Relaxed structures from a DFT study of these cases:
- the sublimation Mo2(iPr-amd)2(OAc)2(s) → Mo2(iPr-amd)2(OAc)2(g); molecular crystal, 1 formula unit per primitive cell
- the sublimation 1/2 Mo2(iPr-amd)2(OAc)2(s) → MoC10H20N2O2(g); molecular crystal, 1 formula unit per primitive cell
- solid Mo2(iPr-amd)2(OAc)2; molecular crystal, 1 formula unit per primitive cell
- gaseous Mo2(iPr-amd)2(OAc)2; 1 formula unit per primitive cell
- gaseous MoC10H20N2O2, the monomer of Mo2(iPr-amd)2(OAc)2; 1 formula unit per primitive cell

They can include metastable forms, forms that only their symmetry keeps from distorting, and reference structures, such as a clean host or a free molecule. Many lattices were held, and may come from another functional.

The crystal (MoC10H20N2O2), relaxed in rev-vdW-DF2 with the lattice free:
{"group": "P-1", "cell": {"a": 8.195, "b": 8.978, "c": 9.468, "alpha": 68.76, "beta": 76.97, "gamma": 65.94}, "sites": [["C", "2i", 0.0898, 0.3508, 0.2105], ["C", "2i", 0.1274, 0.7852, 0.9645], ["C", "2i", 0.1945, 0.0704, 0.7234], ["C", "2i", 0.199, 0.2506, 0.641], ["C", "2i", 0.2345, 0.2286, 0.1339], ["C", "2i", 0.2525, 0.8645, 0.9771], ["C", "2i", 0.2831, 0.9581, 0.6179], ["C", "2i", 0.2977, 0.6934, 0.3829], ["C", "2i", 0.3079, 0.6624, 0.2318], ["C", "2i", 0.4547, 0.4905, 0.2265], ["H", "2i", 0.0029, 0.5434, 0.8698], ["H", "2i", 0.0145, 0.2817, 0.3037], ["H", "2i", 0.016, 0.7931, 0.055], ["H", "2i", 0.0514, 0.0839, 0.7512], ["H", "2i", 0.066, 0.8494, 0.8567], ["H", "2i", 0.1176, 0.313, 0.5431], ["H", "2i", 0.1468, 0.3316, 0.7168], ["H", "2i", 0.1523, 0.4046, 0.2619], ["H", "2i", 0.1775, 0.6564, 0.2268], ["H", "2i", 0.1953, 0.8183, 0.3867], ["H", "2i", 0.1996, 0.6488, 0.9727], ["H", "2i", 0.2288, 0.0217, 0.5059], ["H", "2i", 0.2652, 0.8339, 0.6671], ["H", "2i", 0.2656, 0.5916, 0.479], ["H", "2i", 0.3376, 0.2444, 0.596], ["H", "2i", 0.4123, 0.5065, 0.7725], ["H", "2i", 0.4274, 0.6917, 0.4003], ["H", "2i", 0.4284, 0.9329, 0.6], ["H", "2i", 0.4343, 0.3855, 0.3256], ["H", "2i", 0.4562, 0.4607, 0.1229], ["Mo", "2i", 0.4736, 0.0893, 0.8924], ["N", "2i", 0.2834, 0.9972, 0.8652], ["N", "2i", 0.3385, 0.8044, 0.1032], ["O", "2i", 0.2664, 0.2739, 0.9881], ["O", "2i", 0.3244, 0.0797, 0.2178]]}

A free molecule (20 C, 40 H, 2 Mo, 4 N and 4 O atoms), relaxed in rev-vdW-DF2:
70
pbc="F F F"
H 3.049 0.07 -3.633
H 3.453 1.604 -2.79
H 2.106 1.566 -3.938
H -3.049 -0.07 3.633
H -3.453 -1.604 2.79
H -2.106 -1.566 3.938
H 3.789 1.035 2.89
H 4.286 -0.504 2.182
H 3.228 -0.487 3.606
H -3.789 -1.035 -2.89
H -4.286 0.504 -2.182
H -3.228 0.487 -3.606
H 0.872 -3.432 2.088
H 2.216 -4.474 1.52
H 1.157 -3.667 0.345
H 4.345 -1.63 0.202
H 3.161 -2.514 -0.779
H 4.239 -3.408 0.338
H -0.143 2.746 2.941
H 0.887 4.211 2.886
H 0.179 3.572 1.39
H 3.814 2.549 1.159
H 2.479 3.331 0.284
H 3.178 4.116 1.736
H 0.143 -2.746 -2.941
H -0.887 -4.211 -2.886
H -0.179 -3.572 -1.39
H -3.814 -2.549 -1.159
H -2.479 -3.331 -0.284
H -3.178 -4.116 -1.736
H -0.872 3.432 -2.088
H -2.216 4.474 -1.52
H -1.157 3.667 -0.345
H -4.345 1.63 -0.202
H -3.161 2.514 0.779
H -4.239 3.408 -0.338
H 3.11 -2.333 2.29
H 2.295 2.241 3.157
H -2.295 -2.241 -3.157
H -3.11 2.333 -2.29
O 1.465 -0.613 -1.788
O 1.138 1.574 -1.396
O -1.138 -1.574 1.396
O -1.465 0.613 1.788
C 1.694 0.623 -2.058
C -1.694 -0.623 2.058
C 2.228 0.028 1.748
C -2.228 -0.028 -1.748
N 1.828 -1.101 1.136
N 1.491 1.133 1.536
N -1.491 -1.133 -1.536
N -1.828 1.101 -1.136
C 2.636 0.976 -3.175
C -2.636 -0.976 3.175
C 3.445 0.025 2.652
C -3.445 -0.025 -2.652
C 1.654 -3.547 1.324
C 3.652 -2.485 0.206
C 0.622 3.281 2.359
C 2.899 3.149 1.286
C -0.622 -3.281 -2.359
C -2.899 -3.149 -1.286
C -1.654 3.547 -1.324
C -3.652 2.485 -0.206
C 2.598 -2.343 1.312
C 1.867 2.415 2.153
C -1.867 -2.415 -2.153
C -2.598 2.343 -1.312
Mo 0.154 -1.018 -0.181
Mo -0.154 1.018 0.181

A free molecule (20 C, 40 H, 2 Mo, 4 N and 4 O atoms), relaxed in rev-vdW-DF2:
70
pbc="F F F"
H 2.728 0.418 -3.862
H 3.513 1.543 -2.72
H 2.129 2.109 -3.677
H -2.728 -0.418 3.862
H -3.513 -1.543 2.72
H -2.129 -2.109 3.677
H 4.332 0.01 2.2
H 3.316 -0.731 3.45
H 3.42 1.032 3.323
H -3.42 -1.032 -3.323
H -4.332 -0.01 -2.2
H -3.316 0.731 -3.45
H 1.879 -2.528 3.392
H 2.531 -4.02 2.658
H 0.943 -3.372 2.141
H 3.224 -2.468 -0.737
H 1.79 -3.424 -0.287
H 3.4 -3.966 0.23
H -0.274 2.953 2.626
H 0.832 4.357 2.631
H 0.303 3.667 1.085
H 2.671 3.229 0.295
H 3.224 4.097 1.76
H 3.862 2.475 1.383
H -0.303 -3.667 -1.085
H 0.274 -2.953 -2.626
H -0.832 -4.357 -2.631
H -3.862 -2.475 -1.383
H -2.671 -3.229 -0.295
H -3.224 -4.097 -1.76
H -1.879 2.528 -3.392
H -2.531 4.02 -2.658
H -0.943 3.372 -2.141
H -3.224 2.468 0.737
H -1.79 3.424 0.287
H -3.4 3.966 -0.23
H 3.669 -2.024 1.686
H 2.099 2.361 3.19
H -2.099 -2.361 -3.19
H -3.669 2.024 -1.686
O 1.476 -0.461 -1.822
O 1.02 1.689 -1.356
O -1.02 -1.689 1.356
O -1.476 0.461 1.822
C 1.623 0.794 -2.056
C -1.623 -0.794 2.056
C 2.203 0.091 1.78
C -2.203 -0.091 -1.78
N 1.891 -1.029 1.103
N 1.434 1.174 1.561
N -1.434 -1.174 -1.561
N -1.891 1.029 -1.103
C 2.547 1.237 -3.156
C -2.547 -1.237 3.156
C 3.375 0.107 2.74
C -3.375 -0.107 -2.74
C 1.963 -3.099 2.454
C 2.776 -3.074 0.063
C 0.59 3.412 2.121
C 2.963 3.108 1.35
C -0.59 -3.412 -2.121
C -2.963 -3.108 -1.35
C -1.963 3.099 -2.454
C -2.776 3.074 -0.063
C 2.643 -2.268 1.357
C 1.801 2.479 2.13
C -1.801 -2.479 -2.13
C -2.643 2.268 -1.357
Mo 0.213 -1.001 -0.214
Mo -0.213 1.001 0.214

A free molecule (10 C, 20 H, 1 Mo, 2 N and 2 O atoms, net moment 4 μB), relaxed in rev-vdW-DF2:
35
pbc="F F F"
H -5.329 0.606 -1.861
H -4.615 2.147 -2.479
H -4.485 0.654 -3.431
H 2.6 -1.678 1.694
H 2.798 0.075 1.933
H 3.46 -0.696 0.48
H -0.785 -3.573 -0.17
H -1.226 -4.12 1.473
H -2.016 -2.684 0.762
H 0.447 -1.256 3.284
H -1.276 -1.307 2.833
H -0.488 -2.76 3.513
H 2.115 1.256 -2.795
H 2.628 2.905 -2.333
H 0.9 2.456 -2.285
H 1.956 2.482 1.364
H 0.827 3.206 0.19
H 2.565 3.618 0.129
H 0.962 -2.922 1.474
H 3.099 1.256 -0.507
O -3.075 -0.304 -0.982
N 0.205 -1.187 0.557
O -2.144 1.446 -1.943
Mo -0.946 0.118 -0.683
C -3.192 0.725 -1.745
C 1.321 -0.451 0.457
N 1.119 0.567 -0.391
C -4.493 1.059 -2.407
C 2.613 -0.71 1.181
C -1.064 -3.235 0.839
C -0.342 -1.891 2.852
C 1.924 2.091 -2.104
C 1.846 2.806 0.318
C 0.022 -2.336 1.429
C 2.069 1.636 -0.651

A free molecule (10 C, 20 H, 1 Mo, 2 N and 2 O atoms, net moment 4 μB), relaxed in rev-vdW-DF2:
35
pbc="F F F"
H 3.187 3.353 -3.224
H 3.398 1.867 -4.174
H 1.978 2.945 -4.47
H -1.366 -2.532 1.992
H -2.564 -1.213 2.07
H -1.096 -1.155 3.077
H 2.829 -0.502 2.062
H 3.474 -2.158 1.868
H 3.2 -1.127 0.435
H 0.326 -3.61 0.36
H 1.726 -3.006 -0.56
H 1.982 -4.004 0.901
H -2.341 1.498 2.354
H -3.631 2.338 1.45
H -1.914 2.691 1.101
H -3.015 0.541 -1.823
H -2.31 2.12 -1.397
H -4.022 1.78 -1.02
H 1.008 -2.179 2.313
H -3.323 0.006 0.587
O 2.429 0.867 -1.955
N 0.539 -0.914 0.704
O 0.63 2.034 -2.456
Mo 0.566 0.537 -0.859
C 1.871 1.776 -2.676
C -0.753 -0.719 0.998
N -1.269 0.214 0.186
C 2.65 2.524 -3.713
C -1.492 -1.443 2.089
C 2.807 -1.401 1.428
C 1.351 -3.22 0.454
C -2.626 1.894 1.367
C -3.015 1.34 -1.067
C 1.381 -1.939 1.298
C -2.598 0.793 0.299
